Relaxed structures: C2/m MgV2O6(001) on Cmcm InVO4(001)

3 cells of MgV2O6(001) on 2 of InVO4(001), with [1-10] along [110]; the film is strained by +3.5% and −2.4% in the plane and +0.4% along its normal. The learned potential PET-MAD placed the film on the substrate, for up to three pairs of terminations. DFT then relaxed up to 6 Å on each side of the interface, with the rest of the substrate held and the rest of the film rigid, and the same atoms of each slab alone.

The interface (12 In, 9 Mg, 102 O and 30 V atoms), relaxed in r2SCAN+rVV10:
153
Lattice="-1.8725 4.7537 0 -8.346 -4.7537 0 0 0 53.76" pbc="T T F"
O -8.134 0.959 7.285
O -1.652 1.271 7.461
In -8.171 -4.292 7.719
V -5.916 -3.014 8.881
O -5.584 -1.381 8.916
V -2.454 1.816 8.928
O -4.029 1.294 9.033
O -2.261 3.628 8.953
O -7.527 -3.289 9.53
O -6.758 0.972 9.921
O -1.744 1.192 10.286
In -5.029 -0.009 10.482
In -0.038 0.014 10.818
O -3.343 -1.17 10.962
O -8.501 -1.135 11.029
V -7.67 -1.688 12.349
O -6.041 -1.007 12.279
O -4.535 1.255 12.282
V -4.485 3.012 12.337
O -7.726 -3.468 12.415
O -2.833 3.674 12.373
O -8.471 -1.19 13.713
O -3.362 -1.19 13.713
In -5.109 0 13.997
In 0 0 13.997
O -6.856 1.19 14.281
O -1.747 1.19 14.281
O -7.407 -3.7 15.652
V -5.767 -3.031 15.652
O -5.745 -1.26 15.652
O -4.17 1.054 15.652
V -2.53 1.723 15.652
O -2.509 3.494 15.652
O -6.856 1.19 17.024
O -1.747 1.19 17.024
In -5.109 0 17.308
In 0 0 17.308
O -8.471 -1.19 17.591
O -3.362 -1.19 17.591
O -7.71 -3.494 18.963
V -7.688 -1.723 18.963
O -6.048 -1.054 18.963
O -4.473 1.26 18.963
V -4.452 3.031 18.963
O -2.812 3.7 18.963
O -8.471 -1.19 20.334
O -3.362 -1.19 20.334
In -5.109 0 20.618
In 0 0 20.618
O -6.856 1.19 20.902
O -1.747 1.19 20.902
V -5.792 -3.024 22.25
O -7.401 -3.753 22.284
O -5.792 -1.249 22.261
O -4.168 1.086 22.254
V -2.506 1.712 22.28
O -2.448 3.48 22.29
O -6.884 1.205 23.615
O -1.7 1.176 23.625
In -5.147 0.082 23.888
In -1.865 4.673 23.988
O -3.427 -1.071 24.136
O -8.667 -1.351 24.83
O -7.273 -3.526 25.269
O -2.961 3.687 25.494
O -6.054 -0.999 25.564
O -4.703 1.414 25.582
V -4.565 3.201 25.55
V -7.493 -1.978 25.781
O -3.462 -0.866 26.913
In -5.261 0.165 27.168
O -7.684 -2.038 27.587
O -7.085 1.339 27.759
O -1.883 2.377 28.536
O -4.729 1.923 28.57
V -4.61 -2.46 28.969
V -8.577 -2.009 29.072
O -5.23 -0.858 29.072
V -3.357 2.622 29.42
O -8.534 -0.492 29.646
O -1.744 -0.553 29.756
O -8.216 -3.068 30.363
O -6.684 1.57 30.488
O -3.314 1.693 30.819
Mg -8.451 0.664 31.25
Mg -5.041 0.526 31.349
Mg -1.551 0.633 31.339
O -6.698 -0.594 32.002
O -3.39 -0.639 32.005
O -1.78 4.213 32.027
O -6.648 -3.054 33
O -5.136 1.668 33.045
O -1.672 1.713 33.033
V -3.311 -1.472 33.447
V -6.71 -1.449 33.436
V -1.768 3.324 33.444
O -8.416 -1.191 34.037
O -5.009 -1.191 34.037
O -3.476 3.562 34.037
O -8.272 -4.426 34.728
O -6.738 0.328 34.728
O -3.332 0.328 34.728
V -8.446 0.59 35.314
V -5.039 0.59 35.314
V -1.633 0.59 35.314
O -6.631 -2.545 35.73
O -5.097 2.209 35.73
O -1.691 2.209 35.73
O -8.427 -0.287 36.748
O -5.021 -0.287 36.748
O -1.615 -0.287 36.748
Mg -6.69 -1.441 37.434
Mg -3.284 -1.441 37.434
Mg -1.75 3.312 37.434
O -8.358 -2.596 38.122
O -4.952 -2.596 38.122
O -3.419 2.157 38.122
O -6.748 -0.338 39.14
O -3.342 -0.338 39.14
O -1.808 4.415 39.14
V -8.339 -3.473 39.555
V -6.806 1.28 39.555
V -3.399 1.28 39.555
O -6.641 -3.21 40.142
O -5.107 1.543 40.142
O -1.701 1.543 40.142
O -8.369 -1.691 40.833
O -4.963 -1.691 40.833
O -3.429 3.062 40.833
V -6.67 -1.442 41.43
V -3.263 -1.442 41.43
V -1.73 3.312 41.43
O -8.26 -4.593 41.87
O -6.726 0.161 41.87
O -3.32 0.161 41.87
O -6.653 -2.321 42.847
O -5.119 2.432 42.847
O -1.713 2.432 42.847
Mg -8.316 -3.463 43.569
Mg -6.782 1.291 43.569
Mg -3.376 1.291 43.569
O -8.462 0.234 44.354
O -5.056 0.234 44.354
O -1.649 0.234 44.354
O -8.414 -2.279 45.208
O -5.007 -2.279 45.208
O -3.474 2.475 45.208
V -8.437 -0.737 45.72
V -5.031 -0.737 45.72
V -1.625 -0.737 45.72
O -6.731 -0.502 46.405
O -3.325 -0.502 46.405
O -1.791 4.252 46.405

The strained slab of C2/m MgV2O6(001) alone (9 Mg, 54 O and 18 V atoms), relaxed in r2SCAN+rVV10:
81
Lattice="-1.8725 4.7537 0 -8.346 -4.7537 0 0 0 32" pbc="T T F"
O -6.673 -2.365 7.038
O -5.139 2.389 7.038
O -1.733 2.389 7.038
V -8.375 -2.121 7.719
V -4.968 -2.121 7.719
V -3.435 2.633 7.719
O -8.402 -0.575 8.223
O -4.996 -0.575 8.223
O -1.59 -0.576 8.223
O -8.354 -3.075 9.095
O -6.82 1.679 9.095
O -3.414 1.679 9.095
Mg -8.495 0.606 9.868
Mg -5.089 0.606 9.868
Mg -1.683 0.606 9.868
O -6.755 -0.538 10.587
O -3.348 -0.538 10.587
O -1.815 4.215 10.587
O -6.681 -3.026 11.567
O -5.148 1.727 11.567
O -1.742 1.728 11.567
V -6.739 -1.422 12.004
V -3.333 -1.422 12.004
V -1.8 3.332 12.004
O -8.444 -1.168 12.602
O -5.038 -1.168 12.602
O -3.504 3.586 12.602
O -8.3 -4.403 13.293
O -6.766 0.351 13.293
O -3.36 0.351 13.293
V -8.474 0.613 13.879
V -5.068 0.613 13.879
V -1.662 0.613 13.879
O -6.659 -2.522 14.296
O -5.125 2.232 14.296
O -1.719 2.232 14.296
O -8.456 -0.263 15.313
O -5.049 -0.263 15.313
O -1.643 -0.263 15.313
Mg -6.718 -1.418 16
Mg -3.312 -1.418 16
Mg -1.778 3.336 16
O -8.387 -2.573 16.687
O -4.981 -2.573 16.687
O -3.447 2.181 16.687
O -6.777 -0.315 17.705
O -3.371 -0.315 17.705
O -1.837 4.439 17.705
V -8.368 -3.45 18.12
V -6.834 1.304 18.12
V -3.428 1.304 18.12
O -6.669 -3.187 18.707
O -5.135 1.567 18.707
O -1.729 1.567 18.707
O -8.398 -1.668 19.398
O -4.992 -1.668 19.398
O -3.458 3.086 19.398
V -6.698 -1.419 19.995
V -3.292 -1.419 19.995
V -1.758 3.335 19.995
O -8.288 -4.569 20.435
O -6.754 0.184 20.435
O -3.348 0.184 20.435
O -6.681 -2.298 21.412
O -5.147 2.456 21.412
O -1.741 2.456 21.412
Mg -8.344 -3.439 22.134
Mg -6.811 1.314 22.134
Mg -3.405 1.314 22.134
O -8.49 0.257 22.919
O -5.084 0.257 22.919
O -1.678 0.257 22.919
O -8.442 -2.255 23.773
O -5.036 -2.255 23.773
O -3.502 2.498 23.773
V -8.466 -0.714 24.285
V -5.06 -0.714 24.285
V -1.653 -0.714 24.285
O -6.76 -0.479 24.97
O -3.353 -0.479 24.97
O -1.82 4.275 24.97
